Relaxed structures from a DFT study of a free-standing (100) film of 8 cation layers cut from tetragonal (P42/nmc) Hf0.5Zr0.5O2; indexed on a 3.6 × 3.6 × 5.2 Å cell, Hf and Zr in alternate planes, with 2 × (O replaced by 2 F) on each face per 37 Å² cell

They can include metastable forms, forms that only their symmetry keeps from distorting, and reference structures, such as a clean host or a free molecule. Many lattices were held, and may come from another functional. Learned potentials proposed many of the starting structures, and made any amorphous part.

A film (8 F, 8 Hf, 28 O and 8 Zr atoms), relaxed in r2SCAN+rVV10:
52
Lattice="5.1805 0 0 0 7.1601 0 0 0 30.1" pbc="T T F"
F 2.806 0.019 7.025
F 2.839 3.573 7.001
F 3.994 1.775 8.791
Zr 2.408 3.581 8.837
F 3.974 5.4 8.783
Hf 2.416 0.001 8.871
O 1.424 1.785 8.94
O 1.425 5.379 8.934
O 3.629 0.017 10.539
O 3.619 3.576 10.532
Hf 5.15 1.791 10.553
Zr 5.16 5.372 10.566
O 0.994 0.01 10.672
O 0.987 3.574 10.678
Zr 2.582 0.005 12.382
O 1.551 1.801 12.379
O 4.133 1.804 12.357
Hf 2.588 3.581 12.367
O 1.544 5.364 12.371
O 4.125 5.365 12.374
Zr 0.005 1.795 14.147
O 3.633 3.585 14.147
Hf 0.004 5.371 14.145
O 3.636 0.004 14.167
O 1.047 3.594 14.154
O 1.045 7.152 14.152
O 1.564 1.782 15.947
O 1.567 5.385 15.947
O 4.156 5.374 15.934
Hf 2.607 0.006 15.956
O 4.159 1.793 15.953
Zr 2.605 3.581 15.953
O 1.067 0.011 17.73
O 3.666 0.015 17.727
Hf 0.023 1.795 17.735
O 1.06 3.576 17.721
O 3.658 3.571 17.744
Zr 0.028 5.372 17.719
O 1.621 1.803 19.42
O 1.614 5.366 19.431
Zr 2.63 0.005 19.534
Hf 2.64 3.585 19.547
O 4.17 1.801 19.572
O 4.161 5.361 19.559
O 1.185 3.59 21.161
Hf 0.193 5.375 21.229
O 1.183 7.159 21.167
Zr 0.199 1.795 21.265
F 3.795 3.608 21.309
F 3.814 7.132 21.318
F 4.937 1.803 23.099
F 4.993 5.36 23.077

A film (8 F, 8 Hf, 28 O and 8 Zr atoms), relaxed in r2SCAN+rVV10:
52
Lattice="5.1805 0 0 0 7.1601 0 0 0 30.1" pbc="T T F"
F 2.839 3.552 6.984
F 2.736 7.154 7.007
F 3.971 1.733 8.773
Zr 2.389 3.563 8.815
F 3.952 5.394 8.768
O 1.403 1.772 8.925
O 1.403 5.354 8.921
Hf 2.393 7.142 8.863
Hf 5.128 1.771 10.535
O 3.601 3.552 10.505
O 3.61 7.153 10.533
Zr 5.141 5.354 10.553
O 0.974 7.153 10.647
O 0.969 3.553 10.674
O 4.117 1.789 12.34
Hf 2.567 3.561 12.341
O 1.526 5.349 12.35
O 1.532 1.779 12.37
O 4.104 5.332 12.361
Zr 2.567 7.148 12.376
Zr 5.17 1.765 14.134
O 1.028 3.579 14.132
O 3.622 3.55 14.132
Hf 5.169 5.361 14.127
O 1.028 7.129 14.141
O 3.612 7.149 14.151
O 1.558 1.776 15.923
Zr 2.579 3.572 15.896
O 1.548 5.357 15.945
O 4.149 5.387 15.908
O 4.143 1.722 15.956
Hf 2.608 7.139 15.984
O 1.045 0.008 17.69
Hf 0.022 1.778 17.712
O 3.652 3.596 17.657
Zr 5.178 5.369 17.726
O 1.074 3.557 17.771
O 3.644 7.07 17.774
O 4.094 1.859 19.435
Hf 2.63 3.577 19.422
O 1.524 1.79 19.544
O 1.566 5.389 19.532
Zr 2.642 0.032 19.636
O 4.14 5.169 19.566
F 0.933 3.623 21.135
O 3.929 -0.001 21.211
O 1.272 0.028 21.338
Zr 0.023 1.654 21.263
F 3.48 3.33 21.301
Hf 0.093 5.585 21.25
F 5.111 1.976 23.116
F 4.962 5.131 23.053

A film (8 F, 8 Hf, 28 O and 8 Zr atoms), relaxed in r2SCAN+rVV10:
52
Lattice="5.1805 0 0 0 7.1601 0 0 0 30.1" pbc="T T F"
F 2.776 0.015 7.018
F 2.844 3.57 6.993
F 3.983 1.762 8.784
Zr 2.398 3.577 8.825
F 3.964 5.407 8.776
O 1.413 1.785 8.934
O 1.414 5.372 8.927
Hf 2.404 7.158 8.868
O 3.618 0.013 10.538
Hf 5.138 1.786 10.547
O 3.608 3.573 10.518
Zr 5.149 5.37 10.559
O 0.983 0.007 10.659
O 0.977 3.57 10.677
Hf 2.574 3.578 12.35
Zr 2.573 0 12.383
O 1.54 1.796 12.371
O 4.12 1.806 12.351
O 1.532 5.363 12.364
O 4.114 5.357 12.366
Zr 5.177 1.781 14.139
O 1.032 3.591 14.143
O 3.627 3.587 14.139
Hf 5.172 5.377 14.139
O 1.032 7.148 14.146
O 3.616 7.157 14.161
O 1.557 1.787 15.942
O 4.157 1.753 15.942
Zr 2.584 3.575 15.905
O 1.564 5.372 15.941
O 4.15 5.409 15.936
Hf 2.613 0.006 15.991
O 1.051 0.004 17.701
Hf 0 1.778 17.739
O 3.651 3.548 17.67
Zr 0.022 5.377 17.716
O 3.654 0.043 17.778
O 1.072 3.566 17.779
Hf 2.634 3.57 19.433
O 1.566 1.768 19.549
O 4.136 1.929 19.543
O 4.106 5.268 19.472
O 1.54 5.362 19.552
Zr 2.651 7.136 19.648
F 0.969 3.567 21.156
Hf 0.042 5.504 21.245
O 3.924 7.126 21.232
Zr 0.075 1.582 21.289
F 3.548 3.713 21.3
O 1.263 7.121 21.339
F 4.995 2.003 23.107
F 5.104 5.172 23.097

A film (8 F, 8 Hf, 28 O and 8 Zr atoms), relaxed in r2SCAN+rVV10:
52
Lattice="5.1805 0 0 0 7.1601 0 0 0 30.3" pbc="T T F"
F 1.868 3.242 7.009
F 3.017 6.747 7.032
F 0.752 1.055 8.459
F 4.196 4.749 8.555
Zr 2.511 3.599 8.748
Hf 2.451 7.14 8.792
O 3.437 1.782 8.981
O 1.514 5.381 9.067
O 1.082 3.149 10.171
O 3.868 6.764 10.267
Hf 4.938 1.627 10.354
Zr 0.09 5.175 10.563
O 1.255 0.179 10.76
O 3.819 3.619 10.763
O 1.535 5.078 12.034
O 4.116 1.45 12.2
Zr 2.618 7.064 12.313
Hf 2.789 3.54 12.518
O 4.08 5.51 12.575
O 1.639 1.88 12.711
O 4.14 3.399 14.024
O 1.424 6.848 14.009
Zr 0.164 1.728 14.102
Hf 5.152 5.35 14.342
O 1.457 3.839 14.397
O 4.023 0.148 14.457
O 3.75 5.226 15.843
O 1.135 1.537 15.903
Hf 2.62 0.025 15.958
Zr 2.428 3.646 16.199
O 3.634 1.976 16.276
O 1.168 5.688 16.291
O 0.953 3.496 17.59
O 3.691 7.025 17.725
Hf 4.983 1.835 17.783
Zr 5.154 5.472 17.987
O 3.656 3.925 18.1
O 1.056 0.297 18.266
O 3.952 1.756 19.537
O 1.336 5.197 19.54
Zr 2.501 0.2 19.737
Hf 2.833 3.748 19.946
O 3.904 5.771 20.033
O 1.508 2.226 20.128
O 1.077 7.154 21.233
O 4.334 3.594 21.319
Hf 0.14 5.395 21.508
Zr 0.079 1.776 21.551
F 3.575 0.626 21.745
F 1.839 4.32 21.841
F 0.721 2.134 23.291
F 4.754 5.788 23.268
